Relaxed structures: F-43m InP(110) on I-42d CuGaS2(110)

3 cells of InP(110) on 2 of CuGaS2(110), with [1-1-2] along [1-10]; the film is strained by +4.1% and +2.6% in the plane and −2.1% along its normal. The learned potential PET-MAD placed the film on the substrate, for up to three pairs of terminations. DFT then relaxed up to 6 Å on each side of the interface, with the rest of the substrate held and the rest of the film rigid, and the same atoms of each slab alone.

The strained slab of F-43m InP(110) alone (33 In and 33 P atoms), relaxed in r2SCAN+rVV10:
66
Lattice="4.3727 6.0972 0 -8.5019 6.0972 0 0 0 34.56" pbc="T T F"
P -0.525 2.108 6.924
P -4.736 8.206 6.924
P -0.445 8.206 6.924
In -6.884 7.001 7.565
In -2.593 7.001 7.565
In 1.699 7.002 7.565
In -4.79 3.539 9.056
In -0.499 3.539 9.056
P -6.927 5.008 9.138
P -2.635 5.008 9.138
P 1.656 5.008 9.137
In -4.709 9.636 9.056
P -0.529 1.989 11.15
In -6.895 6.592 11.194
In -2.603 6.592 11.194
In 1.688 6.592 11.194
P -4.739 8.086 11.15
P -0.448 8.086 11.15
In -4.796 3.529 13.207
In -0.505 3.529 13.207
P -6.929 5.009 13.206
P -2.637 5.009 13.206
P 1.654 5.009 13.206
In -4.715 9.627 13.207
P -0.532 1.96 15.242
In -6.901 6.578 15.243
In -2.61 6.578 15.243
In 1.682 6.578 15.243
P -4.742 8.057 15.242
P -0.451 8.057 15.242
In -4.796 3.529 17.28
In -0.505 3.529 17.28
P -6.929 5.009 17.279
P -2.637 5.009 17.279
P 1.654 5.009 17.279
In -4.715 9.627 17.28
P -0.532 1.96 19.316
In -6.901 6.578 19.317
In -2.61 6.578 19.317
In 1.682 6.578 19.317
P -4.742 8.057 19.316
P -0.451 8.057 19.316
In -4.796 3.529 21.353
In -0.505 3.529 21.353
P -6.929 5.009 21.352
P -2.637 5.009 21.352
P 1.654 5.009 21.352
In -4.715 9.627 21.353
P -0.53 1.986 23.409
In -6.897 6.594 23.355
In -2.606 6.594 23.355
In 1.686 6.594 23.355
P -4.74 8.084 23.409
P -0.449 8.084 23.409
P -6.923 5.005 25.419
P -2.631 5.005 25.419
P 1.66 5.005 25.419
In -4.789 3.545 25.492
In -0.497 3.545 25.492
In -4.708 9.643 25.492
In -6.882 6.991 26.991
In -2.59 6.991 26.991
In 1.702 6.991 26.991
P -0.521 2.098 27.626
P -4.731 8.195 27.626
P -0.439 8.195 27.626
